Relaxed structures: P63/mmc Nb4AlC3(0001) on Fm-3m TiN(100)

8 cells of Nb4AlC3(0001) on 7 of TiN(100), with [11-20] along [011]; the film is strained by −3.5% and −4.5% in the plane and +3.2% along its normal. The learned potential PET-MAD placed the film on the substrate, for up to three pairs of terminations. DFT then relaxed up to 6 Å on each side of the interface, with the rest of the substrate held and the rest of the film rigid, and the same atoms of each slab alone.

The interface (8 Al, 24 C, 42 N, 32 Nb and 42 Ti atoms), relaxed in r2SCAN+rVV10:
148
Lattice="2.9929 0 0 0 20.9503 0 0 0 38.4" pbc="T T F"
N 0.001 0 7.659
N 0.001 2.993 7.659
N 0.001 5.985 7.659
N 0.001 8.978 7.659
N 0.001 11.971 7.659
N 0.001 14.964 7.659
N 0.001 17.957 7.659
Ti 1.496 1.494 7.841
Ti 1.496 4.487 7.841
Ti 1.496 7.48 7.841
Ti 1.496 10.473 7.841
Ti 1.496 13.466 7.841
Ti 1.496 16.459 7.841
Ti 1.496 19.451 7.841
Ti 2.991 -0.002 9.842
N 1.496 1.495 9.822
Ti 2.991 2.991 9.842
N 1.496 4.488 9.822
Ti 2.991 5.984 9.842
N 1.496 7.481 9.822
Ti 2.991 8.977 9.842
N 1.496 10.473 9.822
Ti 2.991 11.97 9.842
N 1.496 13.466 9.822
Ti 2.991 14.962 9.842
N 1.496 16.459 9.822
Ti 2.991 17.955 9.842
N 1.496 19.452 9.822
Ti 1.494 1.496 11.922
Ti 1.494 4.489 11.922
Ti 1.494 7.482 11.922
Ti 1.494 10.475 11.922
Ti 1.494 13.468 11.922
Ti 1.494 16.461 11.922
Ti 1.494 19.454 11.922
N 2.992 -0.001 11.952
N 2.992 2.992 11.952
N 2.992 5.984 11.952
N 2.992 8.977 11.952
N 2.992 11.97 11.952
N 2.992 14.963 11.952
N 2.992 17.956 11.952
N 1.495 7.48 14.027
N 1.495 10.477 14.017
Ti 2.991 11.98 14.04
N 1.495 13.468 14.004
Ti 2.991 14.957 14.039
N 1.495 16.458 14.015
Ti 2.991 17.962 14.05
N 1.495 19.455 14.022
Ti 2.991 0.007 14.089
N 1.495 1.501 14.084
Ti 2.991 2.987 14.126
N 1.495 4.483 14.087
Ti 2.991 5.985 14.095
Ti 2.991 8.971 14.053
Ti 1.495 7.517 16.133
N 2.991 9.017 16.11
Ti 1.495 10.516 16.112
N 2.991 11.985 16.097
Ti 1.495 13.464 16.097
N 2.991 14.953 16.102
Ti 1.495 16.436 16.11
N 2.991 17.919 16.102
Ti 1.495 19.401 16.12
Ti 1.495 1.508 16.242
N 2.991 2.995 16.231
Ti 1.495 4.487 16.221
N 2.991 5.998 16.173
N 2.991 20.933 16.161
Ti 2.991 9.086 18.112
Ti 2.991 12.047 18.106
Ti 2.991 14.908 18.108
Ti 2.991 17.857 18.107
Ti 2.991 6.19 18.18
Ti 2.991 20.758 18.152
Ti 2.991 2.966 18.306
N 1.495 7.646 18.295
N 1.495 13.476 18.276
N 1.495 19.297 18.294
N 1.495 10.565 18.472
N 1.495 16.379 18.471
N 1.495 1.403 18.665
N 1.495 4.564 18.779
Nb 1.495 8.023 20.515
Nb 1.495 13.457 20.508
Nb 1.496 18.883 20.527
Nb 2.992 10.765 20.551
Nb 2.992 16.212 20.56
Nb 2.992 0.597 20.674
Nb 1.495 3.013 20.678
Nb 2.992 5.435 20.699
C 1.496 9.895 21.729
C 1.496 15.246 21.716
C 2.992 7.287 21.832
C 2.992 12.583 21.777
C 2.992 17.93 21.797
C 1.496 20.539 21.809
C 2.992 2.178 21.975
C 1.496 4.724 21.97
Nb 2.992 9.095 23.116
Nb 1.496 11.712 23.106
Nb 2.992 14.357 23.1
Nb 1.496 16.983 23.116
Nb 1.496 1.244 23.233
Nb 1.496 6.501 23.194
Nb 2.992 19.607 23.154
Nb 2.992 3.868 23.262
C 1.496 8.245 24.53
C 2.992 10.847 24.504
C 1.496 13.466 24.493
C 2.992 16.091 24.499
C 1.496 18.709 24.519
C 2.992 0.369 24.561
C 1.496 2.994 24.581
C 2.992 5.628 24.561
Nb 2.992 2.12 25.887
Nb 1.496 4.739 25.887
Nb 2.992 7.358 25.887
Nb 1.496 9.977 25.887
Nb 2.992 12.595 25.887
Nb 1.496 15.214 25.887
Nb 2.992 17.833 25.887
Nb 1.496 20.452 25.887
C 1.495 1.243 27.221
C 2.992 3.862 27.221
C 1.495 6.481 27.221
C 2.992 9.099 27.221
C 1.495 11.718 27.221
C 2.992 14.337 27.221
C 1.495 16.956 27.221
C 2.992 19.575 27.221
Nb 0.001 0.367 28.462
Nb 1.497 2.986 28.462
Nb 0.001 5.605 28.462
Nb 1.497 8.223 28.462
Nb 0.001 10.842 28.462
Nb 1.497 13.461 28.462
Nb 0.001 16.08 28.462
Nb 1.497 18.699 28.462
Al 0.004 2.115 30.729
Al 1.5 4.734 30.729
Al 0.004 7.353 30.729
Al 1.5 9.971 30.729
Al 0.004 12.59 30.729
Al 1.5 15.209 30.729
Al 0.004 17.828 30.729
Al 1.5 20.447 30.729

The strained slab of P63/mmc Nb4AlC3(0001) alone (8 Al, 24 C and 32 Nb atoms), relaxed in r2SCAN+rVV10:
64
Lattice="2.9929 0 0 0 20.9503 0 0 0 24" pbc="T T F"
Nb 0.001 0.403 6.966
Nb 1.498 3.022 6.966
Nb 0.001 5.641 6.966
Nb 1.498 8.26 6.966
Nb 0.001 10.878 6.966
Nb 1.498 13.497 6.966
Nb 0.001 16.116 6.966
Nb 1.498 18.735 6.966
C 0.001 2.143 8.142
C 1.497 4.762 8.142
C 0.001 7.381 8.142
C 1.497 9.999 8.142
C 0.001 12.618 8.142
C 1.497 15.237 8.142
C 0.001 17.856 8.142
C 1.497 20.475 8.142
Nb 1.498 1.267 9.494
Nb 0.001 3.886 9.494
Nb 1.498 6.505 9.494
Nb 0.001 9.123 9.494
Nb 1.498 11.742 9.494
Nb 0.001 14.361 9.494
Nb 1.498 16.98 9.494
Nb 0.001 19.599 9.494
C 0.001 0.389 10.867
C 1.497 3.008 10.867
C 0.001 5.627 10.867
C 1.497 8.245 10.867
C 0.001 10.864 10.867
C 1.497 13.483 10.867
C 0.001 16.102 10.867
C 1.497 18.721 10.867
Nb 0.001 2.128 12.222
Nb 1.497 4.747 12.222
Nb 0.001 7.366 12.222
Nb 1.497 9.985 12.222
Nb 0.001 12.603 12.222
Nb 1.497 15.222 12.222
Nb 0.001 17.841 12.222
Nb 1.497 20.46 12.222
C 1.497 1.251 13.556
C 0.001 3.87 13.556
C 1.497 6.488 13.556
C 0.001 9.107 13.556
C 1.497 11.726 13.556
C 0.001 14.345 13.556
C 1.497 16.964 13.556
C 0.001 19.582 13.556
Nb 0.003 0.375 14.797
Nb 1.499 2.994 14.797
Nb 0.003 5.613 14.797
Nb 1.499 8.231 14.797
Nb 0.003 10.85 14.797
Nb 1.499 13.469 14.797
Nb 0.003 16.088 14.797
Nb 1.499 18.706 14.797
Al 0.006 2.123 17.063
Al 1.502 4.742 17.063
Al 0.006 7.36 17.063
Al 1.502 9.979 17.063
Al 0.006 12.598 17.063
Al 1.502 15.217 17.063
Al 0.006 17.836 17.063
Al 1.502 20.454 17.063
